Relaxed surfaces of Ag2CdSiTe2Se2 (C2)

Miller indices refer to the conventional cell with roughly a = 13.8 Å, b = 6.1 Å, c = 6.1 Å, beta = 115.6°. A slab's termination, or an adsorbate's site, needn't be the most stable one. Unless it was free, the lattice is the bulk crystal's, which may come from another functional.

A (100) slab (6 Ag, 3 Cd, 6 Se, 3 Si and 6 Te atoms), relaxed in r2SCAN+rVV10:
24
Lattice="6.0445 0 0 0 6.004 0 0 0 32.8126" pbc="T T F"
Ag 0.113 5.912 8.469
Te 4.573 1.944 8.623
Se 1.674 4.063 8.871
Cd 3.1 0.021 10.194
Si 0.178 3.018 10.264
Se 1.328 1.55 11.608
Te 4.775 4.383 11.838
Ag 2.909 2.863 13.208
Ag 5.927 0.31 13.451
Te 1.744 4.824 14.827
Se 4.376 1.593 15.057
Si 3.194 0.167 16.406
Cd 0.074 3.169 16.406
Se 4.376 4.745 17.756
Te 1.744 1.514 17.986
Ag 5.927 0.024 19.361
Ag 2.909 3.475 19.604
Te 4.775 1.955 20.975
Se 1.328 4.788 21.204
Si 0.178 3.32 22.548
Cd 3.1 0.313 22.619
Se 1.674 2.275 23.941
Te 4.573 4.394 24.19
Ag 0.113 0.426 24.344

A (100) slab (6 Ag, 3 Cd, 6 Se, 3 Si and 6 Te atoms), relaxed in r2SCAN+rVV10 with the first 12 atoms held:
24
Lattice="6.0445 0 0 0 6.004 0 0 0 31.358" pbc="T T F"
Ag 5.943 0.296 11.829
Ag 2.921 2.873 11.861
Te 1.735 4.862 13.348
Se 4.45 1.55 13.564
Si 3.229 0.167 14.919
Cd 0.098 3.169 14.919
Se 4.45 4.788 16.275
Te 1.735 1.476 16.49
Ag 5.943 0.038 18.01
Ag 2.921 3.465 17.977
Te 4.758 2.027 19.497
Se 1.428 4.719 19.712
Te 4.801 1.678 7.241
Se 1.435 4.299 7.417
Cd 3.084 5.961 8.695
Si 0.214 3.011 8.783
Se 1.431 1.606 10.178
Te 4.749 4.317 10.387
Cd 3.143 0.298 21.086
Si 0.2 3.332 21.105
Se 1.418 1.914 22.524
Ag 2.873 3.87 22.928
Te 5.178 5.059 22.897
Ag 4.73 1.857 23.077

A (310) slab (8 Ag, 4 Cd, 8 Se, 4 Si and 8 Te atoms), relaxed in r2SCAN+rVV10 with the first 12 atoms held:
32
Lattice="6.004 0 0 -2.835 10.9548 0 0 0 27.3718" pbc="T T F"
Te 1.693 3.056 11.491
Ag 3.131 0.683 11.718
Te -1.693 9.822 12.283
Cd 0 7.585 12.664
Se 4.385 5.423 12.836
Ag -0.296 3.202 13.387
Se 4.454 0.993 13.985
Si 3.002 10.176 14.421
Te 1.693 8.059 14.883
Ag 3.131 5.685 15.11
Te 1.142 3.87 15.676
Cd 2.835 1.633 16.057
Se 1.7 1.998 7.435
Te -1.07 9.025 7.545
Si 2.625 0.233 8.274
Te 4.14 4.791 8.787
Ag -0.282 6.972 9.132
Cd -0.122 2.668 9.334
Se 4.494 0.265 9.512
Ag 3.33 9.013 9.754
Se 1.769 7.068 10.68
Si 3.009 5.156 11.005
Se -1.522 10.338 16.17
Ag 0.281 8.381 17.246
Se -1.455 6.138 17.29
Si -0.253 4.234 17.782
Ag 2.772 9.968 17.99
Te 4.696 1.935 18.214
Cd 2.413 6.697 18.806
Ag 2.601 3.057 19.25
Se 0.825 4.689 19.74
Te 1.167 8.924 19.783

A (101) slab (10 Ag, 5 Cd, 10 Se, 5 Si and 10 Te atoms), relaxed in r2SCAN+rVV10:
40
Lattice="6.0445 0 0 0 16.9555 0 0 0 23.4007" pbc="T T F"
Te 4.666 1.85 6.611
Se 4.294 10.578 7.028
Te 4.843 6.305 7.348
Se 4.688 14.225 7.495
Cd 3.393 3.896 7.875
Ag 3.739 16.647 7.9
Ag 3.333 8.418 8.148
Si 3.646 12.375 8.122
Ag 5.424 1.886 9.207
Ag 5.519 10.294 9.317
Se 1.178 4.14 9.369
Si 0.123 6.185 9.457
Te 1.654 0.047 9.636
Se 1.232 8.205 9.612
Te 1.661 12.222 9.582
Cd 0.122 14.69 9.723
Ag 2.839 3.786 11.319
Te 4.618 5.949 11.488
Se 4.396 1.691 11.644
Cd 2.957 8.267 11.7
Si 3.092 16.745 11.7
Se 4.396 14.844 11.757
Te 4.618 10.586 11.912
Ag 2.839 12.749 12.082
Cd 0.122 1.845 13.678
Te 1.661 4.313 13.818
Se 1.232 8.33 13.788
Te 1.654 16.488 13.765
Si 0.123 10.35 13.944
Se 1.178 12.395 14.032
Ag 5.519 6.241 14.083
Ag 5.424 14.649 14.194
Si 3.646 4.16 15.278
Ag 3.333 8.117 15.253
Cd 3.393 12.639 15.526
Ag 3.739 16.844 15.5
Se 4.688 2.31 15.906
Te 4.843 10.23 16.053
Se 4.294 5.957 16.372
Te 4.666 14.685 16.79
